Relaxed structures from a DFT study of one Ru atom on free-standing monolayer h-BN with a 21.8° tilt boundary of pentagons and heptagons, with B-B bonds

They can include metastable forms and reference structures, such as a clean host or a free molecule. Learned potentials proposed many of the starting structures, and made any amorphous part.

A slab (B48N48Ru), relaxed in r2SCAN+rVV10:
97
Lattice="13.252 0 0 0 19.331 0 0 0 14" pbc="T T F"
N 3.396 9.666 4.964
N 10.021 9.666 4.962
B 4.258 8.557 5.082
B 10.884 8.558 5.074
N 5.63 8.951 5.136
N 12.257 8.95 5.118
N 5.63 10.38 5.137
N 12.257 10.381 5.119
B 4.258 10.774 5.084
B 10.884 10.773 5.076
B 1.998 9.666 5.191
B 8.624 9.666 5.203
N 3.766 7.263 5.279
N 10.392 7.264 5.278
B 0.022 7.973 5.315
B 6.648 7.976 5.338
N 1.431 8.296 5.325
N 8.057 8.299 5.345
N 1.431 11.035 5.327
N 8.057 11.032 5.348
B 0.022 11.358 5.317
B 6.648 11.355 5.341
N 3.766 12.068 5.283
N 10.392 12.067 5.282
B 2.34 7.129 5.403
B 8.966 7.136 5.422
B 2.339 12.202 5.407
B 8.966 12.195 5.426
B 4.74 6.245 5.53
B 11.368 6.246 5.519
N 6.153 6.595 5.51
N 12.781 6.589 5.481
N 6.153 12.736 5.514
N 12.781 12.742 5.485
B 4.74 13.085 5.535
B 11.368 13.085 5.524
N 1.871 5.783 5.646
B 0.46 5.504 5.692
B 7.083 5.516 5.739
N 8.496 5.795 5.683
N 1.871 13.548 5.651
N 8.496 13.535 5.689
B 0.46 13.827 5.697
B 7.083 13.814 5.744
N 4.259 4.921 5.821
N 10.887 4.925 5.823
N 4.259 14.409 5.826
N 10.887 14.406 5.829
B 2.824 4.711 5.883
B 9.451 4.725 5.908
B 2.824 14.62 5.887
B 9.451 14.605 5.914
N 6.614 4.171 6.018
N 13.245 4.154 5.956
N 6.614 15.159 6.023
N 13.245 15.177 5.961
B 5.207 3.856 6.067
B 11.838 3.857 6.053
B 5.207 15.475 6.072
B 11.838 15.473 6.059
N 2.348 3.402 6.242
N 2.348 15.929 6.246
B 0.928 3.103 6.276
B 7.549 3.122 6.319
N 8.972 3.418 6.268
N 8.972 15.912 6.274
B 0.927 16.228 6.28
B 7.549 16.209 6.325
N 4.741 2.518 6.375
N 11.374 2.527 6.39
N 4.741 16.813 6.379
N 11.374 16.803 6.394
B 5.652 1.39 6.605
B 12.292 1.404 6.639
N 7.065 1.777 6.643
B 3.318 2.385 6.583
B 9.947 2.403 6.58
B 3.318 16.947 6.586
B 9.947 16.928 6.585
N 7.065 17.555 6.647
B 5.652 17.942 6.607
B 12.292 17.927 6.641
N 0.449 1.778 6.679
N 0.448 17.553 6.682
N 5.093 0 6.779
N 11.738 0 6.819
B 10.292 0 7.035
B 8.062 0.83 7.006
B 8.062 18.502 7.008
B 3.655 0.001 7.096
N 9.463 1.18 7.075
N 9.463 18.152 7.078
N 2.85 1.193 7.183
N 2.85 18.139 7.184
B 1.426 1.018 7.444
B 1.426 18.314 7.444
Ru 0.768 0.001 9.038

A slab (B48N48Ru), relaxed in r2SCAN+rVV10:
97
Lattice="13.252 0 0 0 19.331 0 0 0 14" pbc="T T F"
N 3.401 9.667 5.899
N 10.027 9.667 5.889
B 4.263 8.559 6.025
B 10.89 8.56 6.019
B 4.263 10.773 6.032
B 10.89 10.773 6.022
N 5.636 8.952 6.072
N 12.263 8.952 6.068
N 5.636 10.38 6.077
N 12.263 10.381 6.07
B 2.006 9.666 6.16
B 8.632 9.666 6.153
Ru 2.468 19.311 6.152
N 3.772 7.269 6.253
N 10.398 7.272 6.25
B 0.028 7.983 6.302
B 6.654 7.983 6.302
N 1.438 8.304 6.312
N 8.063 8.305 6.309
N 1.438 11.027 6.319
N 8.063 11.027 6.314
B 0.028 11.348 6.309
B 6.654 11.348 6.309
N 3.772 12.062 6.267
N 10.398 12.06 6.259
B 2.346 7.143 6.405
B 8.972 7.145 6.402
B 2.346 12.188 6.417
B 8.973 12.186 6.411
B 4.746 6.259 6.53
B 11.373 6.263 6.531
N 6.159 6.607 6.497
N 12.786 6.608 6.498
N 6.159 12.724 6.51
N 12.786 12.723 6.509
B 4.747 13.071 6.545
B 11.373 13.068 6.542
B 0.464 5.534 6.749
B 7.091 5.535 6.749
N 1.877 5.809 6.69
N 8.503 5.812 6.69
N 1.877 13.522 6.705
N 8.503 13.519 6.702
B 0.465 13.797 6.762
B 7.091 13.796 6.761
B 2.829 4.741 6.93
B 9.457 4.747 6.933
N 4.266 4.943 6.854
N 10.892 4.95 6.86
N 4.266 14.387 6.87
N 10.892 14.381 6.872
B 2.829 14.59 6.947
B 9.457 14.584 6.945
N 6.623 4.195 7.045
N 13.247 4.195 7.044
B 5.218 3.882 7.105
B 11.841 3.886 7.108
N 6.624 15.136 7.058
N 13.247 15.136 7.058
B 5.219 15.449 7.119
B 11.842 15.446 7.119
B 0.925 3.138 7.341
B 7.56 3.145 7.34
N 2.349 3.435 7.288
N 8.979 3.442 7.293
N 2.35 15.895 7.306
N 8.979 15.889 7.304
N 4.759 2.543 7.411
N 11.376 2.551 7.412
B 0.925 16.192 7.356
B 7.56 16.187 7.35
N 4.759 16.788 7.423
N 11.377 16.782 7.42
B 5.676 1.407 7.61
B 12.287 1.41 7.613
N 7.081 1.794 7.643
B 3.327 2.412 7.57
B 9.952 2.419 7.584
B 3.328 16.919 7.587
B 9.953 16.913 7.592
B 5.677 17.924 7.617
B 12.288 17.923 7.618
N 11.74 0.001 7.749
N 0.436 1.797 7.652
N 0.438 17.535 7.662
N 7.081 17.537 7.65
N 5.144 0 7.762
B 3.697 -0.001 8.009
B 10.303 0.001 7.978
B 1.43 0.817 8.006
B 8.075 0.831 7.972
N 9.471 1.178 8.032
N 9.471 18.155 8.036
B 1.431 18.513 8.021
B 8.075 18.502 7.975
N 2.852 1.184 8.088
N 2.853 18.145 8.111

A slab (B48N48Ru, net moment 2 μB), relaxed in r2SCAN+rVV10:
97
Lattice="13.252 0 0 0 19.331 0 0 0 14" pbc="T T F"
N 10.021 9.674 5.55
N 3.409 9.666 5.579
B 4.262 8.557 5.749
B 10.877 8.562 5.714
B 4.28 10.772 5.734
B 10.898 10.771 5.737
N 5.637 8.949 5.801
N 12.257 8.946 5.753
N 5.655 10.381 5.787
N 12.272 10.375 5.767
B 2.023 9.659 5.904
B 8.64 9.675 5.9
N 3.758 7.283 6.055
N 10.371 7.302 6.065
B 0.017 8.016 6.117
B 6.643 7.996 6.104
N 1.433 8.324 6.11
N 8.052 8.329 6.109
N 1.459 10.995 6.128
N 8.084 11.026 6.115
B 0.045 11.297 6.142
B 6.675 11.339 6.091
N 3.801 12.049 6.051
N 10.421 12.036 6.103
B 2.336 7.175 6.268
B 8.949 7.18 6.271
B 2.385 12.13 6.313
B 8.999 12.173 6.279
N 6.199 12.709 6.342
B 4.724 6.287 6.404
N 6.135 6.632 6.363
B 4.788 13.031 6.41
B 11.338 6.365 6.536
N 12.759 6.689 6.473
N 12.814 12.624 6.521
B 11.4 12.969 6.566
B 7.052 5.577 6.707
N 1.859 5.887 6.7
N 8.462 5.881 6.685
N 8.54 13.493 6.653
B 7.129 13.773 6.669
N 4.235 4.991 6.806
N 1.934 13.383 6.839
Ru 13.118 19.077 6.778
B 0.441 5.665 6.86
N 4.327 14.305 6.881
N 6.57 4.241 7.039
B 2.807 4.819 6.956
B 0.514 13.605 6.989
B 9.498 14.531 7.001
N 6.672 15.114 6.999
B 5.165 3.914 7.072
B 9.403 4.87 7.099
N 10.836 5.138 7.084
N 10.922 14.229 7.058
B 2.91 14.422 7.14
B 5.263 15.391 7.128
N 4.686 2.559 7.348
N 9.042 15.875 7.3
B 7.61 16.183 7.269
B 7.496 3.208 7.407
N 2.323 3.534 7.377
N 13.211 4.41 7.374
B 5.61 1.412 7.506
B 3.247 2.422 7.476
N 8.902 3.579 7.518
B 11.788 4.155 7.504
B 11.894 15.2 7.477
N 4.782 16.724 7.466
N 7.115 17.555 7.49
B 5.674 17.91 7.516
N 7.02 1.824 7.613
B 0.903 3.348 7.595
N 0.052 14.835 7.563
B 10.047 16.898 7.583
N 5.057 19.314 7.573
B 1.274 0.927 7.699
N 2.715 1.111 7.668
N 2.463 15.645 7.719
N 11.459 16.565 7.673
B 3.356 16.795 7.714
B 8.135 18.535 7.736
B 3.581 19.283 7.677
B 12.619 17.422 7.754
N 2.787 18.093 7.838
N 9.565 18.227 7.789
B 8.051 0.868 7.887
N 0.393 2.041 7.925
B 9.875 2.599 7.91
B 1.338 18.16 7.894
B 10.319 0.142 8.004
N 11.716 0.437 7.985
B 12.2 1.785 8.014
N 11.29 2.892 7.953
B 1.051 15.796 7.989
N 9.411 1.275 8.126
N 0.58 17.061 8.45

A slab (B48N48Ru), relaxed in r2SCAN+rVV10:
97
Lattice="13.252 0 0 0 19.331 0 0 0 14" pbc="T T F"
N 3.402 9.665 5.908
N 10.031 9.664 5.9
B 4.265 8.558 6.037
B 10.894 8.559 6.036
B 4.265 10.772 6.029
B 10.894 10.771 6.029
N 5.638 8.95 6.078
N 12.267 8.95 6.088
N 5.638 10.38 6.073
N 12.267 10.38 6.084
Ru 0.201 0.004 6.213
B 2.009 9.665 6.171
B 8.636 9.665 6.156
N 3.774 7.269 6.271
N 10.402 7.27 6.268
B 0.032 7.981 6.322
B 6.656 7.982 6.307
N 1.441 8.303 6.331
N 8.067 8.304 6.313
N 1.441 11.028 6.323
N 8.067 11.027 6.305
B 6.656 11.349 6.298
B 0.032 11.35 6.313
N 3.774 12.062 6.256
N 10.402 12.061 6.253
B 2.349 7.142 6.425
B 8.976 7.144 6.412
B 2.349 12.19 6.411
B 8.976 12.188 6.398
B 4.749 6.259 6.543
N 6.162 6.606 6.505
N 12.79 6.604 6.52
N 6.162 12.726 6.489
N 12.79 12.728 6.504
B 4.749 13.073 6.525
B 11.377 13.071 6.533
B 11.377 6.261 6.55
N 1.88 5.806 6.712
N 8.506 5.81 6.697
N 1.88 13.526 6.694
N 8.506 13.522 6.678
B 7.094 13.8 6.734
B 0.469 5.53 6.771
B 7.094 5.533 6.752
B 0.469 13.803 6.754
N 4.269 14.389 6.847
B 2.834 4.739 6.949
B 9.459 4.745 6.943
N 4.269 4.943 6.867
N 10.895 4.948 6.876
N 10.895 14.385 6.856
B 2.834 14.593 6.93
B 9.459 14.588 6.923
N 6.625 4.192 7.042
N 6.625 15.14 7.023
B 5.22 3.878 7.106
B 11.842 3.883 7.128
N 0.001 4.187 7.071
N 0.001 15.145 7.052
B 11.842 15.449 7.11
B 5.22 15.454 7.088
B 7.559 3.14 7.337
N 2.357 3.433 7.314
N 8.979 3.439 7.3
N 2.357 15.9 7.296
N 8.978 15.893 7.281
B 7.559 16.192 7.32
N 4.76 2.542 7.405
N 11.372 2.552 7.429
B 0.941 3.143 7.38
B 0.941 16.188 7.364
N 4.76 16.79 7.391
N 11.372 16.779 7.414
B 5.67 1.401 7.591
B 12.284 1.413 7.648
N 7.077 1.79 7.631
B 3.335 2.404 7.599
B 9.95 2.418 7.601
B 3.335 16.927 7.585
B 9.95 16.913 7.586
N 7.077 17.541 7.619
B 5.669 17.93 7.583
B 12.284 17.918 7.64
N 5.13 -0.001 7.728
N 0.453 17.534 7.741
N 0.453 1.796 7.751
N 11.731 -0.001 7.871
B 3.692 -0.001 7.99
B 10.28 -0.001 8.023
B 8.064 0.83 7.975
N 9.461 18.149 8.047
B 8.064 18.499 7.969
B 1.456 0.818 8.1
N 2.868 1.173 8.066
N 9.461 1.179 8.056
N 2.868 18.156 8.058
B 1.456 18.511 8.095
